Relaxed point defects in ZrCoAl2 (Cmcm)

Each is one defect in a periodic cell, named by the atoms that it adds and removes. Nearby atoms may have rearranged, and its site needn't be the most stable one. Unless it was free, the lattice is the bulk crystal's, which may come from another functional.

One Zr vacancy (Al24Co12Zr11, net moment 0.6 μB), relaxed in r2SCAN:
47
Lattice="0 9.4309 0 5.9858 -4.7155 -6.6216 -5.9858 4.7155 -6.6216" pbc="T T T"
Al 0 3.237 -12.885
Co 0 7.476 -11.588
Al 2.02 -1.411 -10.266
Al 0 3.237 -10.291
Al -2.02 8.02 -10.266
Al 1.91 1.348 -9.664
Al -1.91 10.779 -9.664
Al 0 6.098 -9.573
Zr 3.989 -0.661 -8.276
Co 3.984 1.921 -8.284
Zr -1.996 4.055 -8.278
Zr 1.996 4.055 -8.278
Co -2.002 6.637 -8.27
Co 2.002 6.637 -8.27
Zr -3.989 8.77 -8.276
Co -3.984 11.352 -8.284
Co 0 1.958 -8.225
Zr 0 8.784 -8.241
Al 2.002 1.359 -6.985
Al 0 6.083 -6.956
Al -2.002 10.79 -6.985
Al -4.076 6.064 -6.89
Al 4.076 6.064 -6.89
Al 1.991 -1.414 -6.284
Al -3.966 3.305 -6.288
Al 0 3.339 -6.266
Al 3.966 3.305 -6.288
Al -1.991 8.017 -6.284
Co 3.96 -1.894 -4.966
Zr 0 0.64 -4.966
Zr 4.001 0.625 -4.966
Co -1.992 2.722 -4.966
Co 1.992 2.722 -4.966
Zr -1.992 5.336 -4.966
Zr 1.992 5.336 -4.966
Co -3.96 7.537 -4.966
Co 0 7.474 -4.966
Zr -4.001 10.056 -4.966
Al 0 3.339 -3.666
Al 1.991 -1.414 -3.648
Al -1.991 8.017 -3.648
Al 0 6.083 -2.976
Al 2.002 1.359 -2.948
Al -2.002 10.79 -2.948
Co 0 1.958 -1.707
Zr 0 8.784 -1.692
Al 0 6.098 -0.36

One Co vacancy (Al24Co11Zr12), relaxed in r2SCAN:
47
Lattice="0 9.4309 0 5.9858 -4.7155 -6.6216 -5.9858 4.7155 -6.6216" pbc="T T T"
Al 0 3.326 -12.879
Zr 0 0.608 -11.588
Al 2.005 -1.332 -10.256
Al 0 3.326 -10.296
Al -2.005 8.099 -10.256
Al 1.992 1.389 -9.587
Al 0 6.163 -9.64
Al -1.992 10.82 -9.587
Zr 4.018 -0.627 -8.263
Co 0 2.02 -8.269
Zr -1.967 4.088 -8.291
Zr 1.967 4.088 -8.291
Co -1.969 6.677 -8.319
Co 1.969 6.677 -8.319
Zr -4.018 8.804 -8.263
Co 4.017 1.961 -8.235
Zr 0 8.831 -8.246
Co -4.017 11.392 -8.235
Al 1.994 1.401 -6.967
Al -3.994 6.105 -6.967
Al 0 6.113 -6.972
Al 3.994 6.105 -6.967
Al -1.994 10.832 -6.967
Al 1.998 -1.391 -6.287
Al 0 3.349 -6.263
Al -3.981 3.383 -6.298
Al 3.981 3.383 -6.298
Al -1.998 8.04 -6.287
Co 3.991 -1.956 -4.966
Zr 3.95 0.604 -4.966
Zr 0 0.65 -4.966
Co -2.03 2.758 -4.966
Co 2.03 2.758 -4.966
Zr -1.998 5.36 -4.966
Zr 1.998 5.36 -4.966
Co -3.991 7.475 -4.966
Co 0 7.487 -4.966
Zr -3.95 10.035 -4.966
Al 0 3.349 -3.669
Al 1.998 -1.391 -3.646
Al -1.998 8.04 -3.646
Al 1.994 1.401 -2.965
Al 0 6.113 -2.961
Al -1.994 10.832 -2.965
Co 0 2.02 -1.663
Zr 0 8.831 -1.686
Al 0 6.163 -0.292

One Al vacancy (Al23Co12Zr12, net moment 2.3 μB), relaxed in r2SCAN:
47
Lattice="0 9.4309 0 5.9858 -4.7155 -6.6216 -5.9858 4.7155 -6.6216" pbc="T T T"
Co -0.084 3.37 -12.948
Zr -0.024 0.639 -11.592
Co 0.004 7.478 -11.587
Al 2.017 -1.404 -10.291
Al 0.01 3.385 -10.295
Al -1.991 8.052 -10.259
Al 2.005 1.44 -9.62
Al 0.014 6.113 -9.578
Al -1.99 10.833 -9.577
Co 0.03 1.963 -8.316
Co 3.97 1.953 -8.317
Zr -2.009 4.098 -8.252
Co 1.999 6.753 -8.256
Zr -4.027 8.824 -8.278
Zr 0.041 8.806 -8.29
Co -3.989 11.436 -8.282
Zr 4.048 -0.652 -8.221
Zr 1.988 4.115 -8.245
Co -2.016 6.687 -8.232
Al 2.01 1.399 -6.956
Al 0.004 6.117 -6.962
Al 3.979 6.086 -6.975
Al -3.991 6.209 -6.878
Al -2.006 10.818 -6.949
Al 1.986 -1.361 -6.253
Al -3.989 3.318 -6.251
Al 0.003 3.321 -6.284
Al 3.997 3.319 -6.279
Al -1.956 8.099 -6.297
Co 4.066 -1.955 -4.998
Zr 0.004 0.638 -4.963
Co -1.984 2.776 -4.97
Co 1.999 2.784 -4.956
Zr -1.958 5.325 -4.959
Zr 1.991 5.367 -4.956
Co -0.025 7.462 -4.953
Zr -4.052 9.961 -5
Zr 4.021 0.639 -4.942
Al 2.001 -1.362 -3.656
Al 0.001 3.312 -3.653
Al -1.985 8.1 -3.627
Al 2.004 1.395 -2.952
Al 0 6.118 -2.954
Al -2.024 10.813 -2.991
Co 0.024 1.994 -1.583
Zr 0.029 8.802 -1.625
Al -0.009 6.044 -0.333
